Relaxed structures from a DFT study of B on Si's site next to In on Si's site in Si (Fd-3m)

They can include metastable forms and reference structures, such as a clean host or a free molecule. Learned potentials proposed many of the starting structures, and made any amorphous part.

A periodic cell (BInSi254, charge -2), relaxed in r2SCAN:
256
Lattice="-10.8885 10.8885 10.8885 10.8885 -10.8885 10.8885 10.8885 10.8885 -10.8885" pbc="T T T"
Si 10.887 8.166 -8.167
Si 8.166 10.889 -8.167
Si 9.526 6.805 -6.806
Si 6.805 9.527 -6.805
Si 12.248 9.527 -6.805
Si 10.887 5.444 -5.442
Si 8.165 8.166 -5.442
Si 5.45 10.891 -5.439
Si 14.968 4.099 -4.071
Si 6.798 6.798 -4.089
Si 12.246 6.808 -4.078
Si 9.529 9.525 -4.077
Si 6.82 12.247 -4.071
Si 4.089 14.974 -4.082
Si 16.332 2.727 -2.72
Si 8.164 5.443 -2.725
Si 13.612 5.466 -2.7
Si 5.434 8.165 -2.735
Si 10.891 8.17 -2.713
Si 2.721 10.889 -2.723
Si 8.187 10.891 -2.701
Si 5.448 13.611 -2.72
Si 2.717 16.325 -2.714
Si 14.969 1.365 -1.358
Si 6.798 4.077 -1.371
Si 12.245 4.07 -1.378
Si 4.079 6.793 -1.376
Si 9.524 6.803 -1.363
Si 1.359 9.527 -1.361
Si 6.791 9.524 -1.378
Si 4.086 12.248 -1.358
Si 1.365 14.964 -1.353
Si 1.357 4.1 -1.348
Si 16.325 0 0.007
Si 2.721 2.722 -0.005
Si 8.163 2.722 -0.004
Si 13.61 2.728 0.001
Si 5.443 5.442 -0.004
Si 10.896 5.428 -0.021
Si -0.002 5.458 0.009
Si 2.723 8.161 -0.006
Si 8.149 8.175 -0.02
Si 5.449 10.889 0.001
Si 2.721 13.604 0.007
Si 12.229 6.798 1.337
Si 9.519 9.508 1.337
Si 9.535 -1.362 1.368
Si 14.966 -1.362 1.366
Si 20.416 -1.359 1.358
Si 1.357 1.364 1.358
Si 6.802 1.36 1.358
Si 12.246 1.364 1.358
Si 17.691 1.364 1.363
Si 4.081 4.081 1.358
Si 9.525 4.086 1.355
Si 14.963 4.096 1.369
Si 1.359 6.814 1.368
Si 6.807 6.804 1.355
Si 4.085 9.525 1.358
Si 1.359 12.245 1.366
Si 6.817 12.242 1.369
Si 4.086 14.969 1.363
Si 1.362 17.695 1.358
Si 10.892 -2.726 2.725
Si 16.331 -2.725 2.724
Si 2.719 -0.002 2.72
Si 8.166 0.001 2.722
Si 13.607 0.002 2.725
Si -0.006 2.729 2.72
Si 5.437 2.716 2.722
Si 10.888 2.728 2.721
Si 16.331 2.728 2.722
Si 2.722 5.445 2.722
Si 8.158 5.437 2.727
Si 13.606 5.468 2.726
Si 10.85 8.129 2.664
Si -0.005 8.171 2.725
Si 5.449 8.167 2.721
Si 2.723 10.886 2.725
Si 8.189 10.885 2.726
Si -0.004 13.61 2.724
Si 5.449 13.61 2.722
Si -2.725 16.331 2.724
Si 2.721 16.334 2.722
Si 4.076 -4.075 4.084
Si 6.805 -1.361 4.084
Si 12.248 -1.362 4.084
Si -1.354 1.355 4.084
Si 4.078 1.357 4.084
Si 9.528 1.365 4.082
Si 14.974 1.364 4.086
Si -4.067 4.07 4.087
Si 1.36 4.084 4.084
Si 6.797 4.076 4.079
Si 12.252 4.093 4.08
Si -1.368 6.808 4.086
Si 4.086 6.807 4.082
Si 9.526 6.805 4.063
Si 1.359 9.527 4.084
Si 6.814 9.531 4.08
Si -1.371 12.247 4.079
Si 4.085 12.253 4.086
Si 1.359 14.972 4.084
Si 5.434 -5.431 5.446
Si 2.719 -2.717 5.449
Si 8.165 -2.724 5.445
Si 13.607 -2.726 5.44
Si 0.004 -0.002 5.449
Si 5.442 -0.001 5.447
Si 10.888 0.001 5.445
Si -2.71 2.713 5.446
Si 2.72 2.721 5.447
Si 8.166 2.725 5.444
Si 13.611 2.728 5.444
Si -5.424 5.427 5.436
Si -0.003 5.444 5.445
Si 5.446 5.445 5.444
Si 10.892 5.458 5.44
Si -2.732 8.17 5.441
Si 2.722 8.167 5.445
Si 8.179 8.171 5.44
Si -0.005 10.886 5.44
Si 5.449 10.89 5.444
Si -2.735 13.608 5.44
Si 2.723 13.617 5.45
Si 9.524 -6.803 6.808
Si 6.798 -4.077 6.812
Si 12.246 -4.088 6.803
Si 4.079 -1.357 6.814
Si 9.526 -1.36 6.806
Si 14.964 -1.362 6.797
Si 1.364 1.358 6.814
Si 6.806 1.364 6.805
Si 12.25 1.365 6.804
Si -1.356 4.077 6.812
Si 4.085 4.085 6.805
Si 9.533 4.091 6.799
Si -4.082 6.803 6.808
Si 1.361 6.805 6.806
Si 6.812 6.812 6.799
Si 12.269 6.805 6.806
Si -6.781 9.508 6.813
Si -1.368 9.525 6.803
Si 4.085 9.529 6.804
Si 9.526 9.548 6.806
Si -4.125 12.235 6.764
Si 1.359 12.243 6.797
Si 6.807 12.256 6.807
Si -1.369 14.966 6.799
Si 13.612 -5.465 8.145
Si -2.744 10.891 8.145
Si 10.896 -8.145 8.183
Si 8.164 -5.441 8.168
Si 5.44 -2.717 8.178
Si 10.887 -2.724 8.167
Si 2.723 0.002 8.183
Si 8.163 -0.002 8.169
Si 0.004 2.719 8.178
Si 5.442 2.721 8.168
Si 10.888 2.725 8.166
Si -2.72 5.443 8.168
Si 2.72 5.442 8.169
Si 8.168 5.447 8.164
Si -5.424 8.175 8.183
Si -0.003 8.166 8.167
Si 5.446 8.167 8.166
Si 10.892 8.171 8.153
Si 2.722 10.889 8.166
Si 8.158 10.884 8.174
Si -5.452 13.604 8.152
Si -0.002 13.602 8.153
Si 9.525 -9.521 9.525
Si 6.798 -6.795 9.534
Si 9.519 -4.077 9.534
Si 1.36 -1.361 9.547
Si 6.796 -1.349 9.536
Si 4.089 1.368 9.541
Si 9.526 1.364 9.526
Si -4.074 4.077 9.534
Si 1.372 4.075 9.536
Si 6.807 4.086 9.525
Si -6.8 6.804 9.525
Si -1.356 6.799 9.534
Si 4.085 6.806 9.526
Si 9.533 6.812 9.52
Si -4.067 9.524 9.541
Si 1.36 9.527 9.527
Si 6.797 9.532 9.535
Si -6.814 12.242 9.515
Si -1.374 12.247 9.512
Si 4.068 -4.042 9.569
Si -1.321 1.347 9.568
Si 8.163 -8.161 10.889
Si 5.437 -5.429 10.895
Si 8.154 -2.717 10.892
Si 5.423 -0.016 10.908
Si 10.885 -0.001 10.89
Si -2.708 2.716 10.895
Si 2.705 2.702 10.908
Si 8.164 2.721 10.89
Si -5.441 5.442 10.889
Si 0.004 5.433 10.892
Si 5.442 5.443 10.89
Si 10.888 5.445 10.886
Si -8.166 8.167 10.883
Si -2.71 8.165 10.898
Si 2.72 8.164 10.89
Si 8.166 8.167 10.886
Si -5.446 10.889 10.883
Si -0.006 10.891 10.882
Si 2.731 -2.659 10.956
Si 0.062 0.011 10.956
Si 6.791 1.368 12.243
Si 4.089 4.07 12.243
Si 9.526 4.085 12.247
Si 6.806 6.805 12.247
Si -6.803 9.525 12.247
Si 9.514 -6.79 12.253
Si 6.763 -4.042 12.264
Si 9.518 -1.357 12.253
Si -1.321 4.043 12.264
Si -4.069 6.793 12.253
Si 1.364 6.797 12.253
Si 3.961 -1.169 12.371
Si 1.552 1.24 12.371
B 2.871 0.15 13.461
Si 8.144 -5.423 13.608
Si 5.375 -2.659 13.6
Si 8.149 0.002 13.609
Si 0.062 2.655 13.6
Si 5.423 2.702 13.627
Si -2.702 5.423 13.608
Si 2.723 5.428 13.609
Si -5.439 8.161 13.609
In 1.549 -1.173 14.784
Si 3.961 1.24 14.78
Si 4.107 -4.09 14.992
Si 6.785 -1.361 14.972
Si -1.369 1.386 14.992
Si -4.097 4.1 14.975
Si 1.36 4.064 14.972
Si 6.796 4.075 14.96
Si -1.36 6.8 14.974
Si 4.079 6.797 14.968
Si 5.375 0.011 16.27
Si -2.74 2.743 16.324
Si 2.732 2.655 16.27
Si 0.003 5.436 16.329
Si 5.44 5.433 16.328
Si 2.779 -2.76 16.371
Si -0.039 0.058 16.371
Si 1.34 1.386 17.701
Si 4.068 4.042 17.653
Si 2.718 -0.003 19.031
Si 1.363 -1.358 20.407
Si 0 0.002 21.771
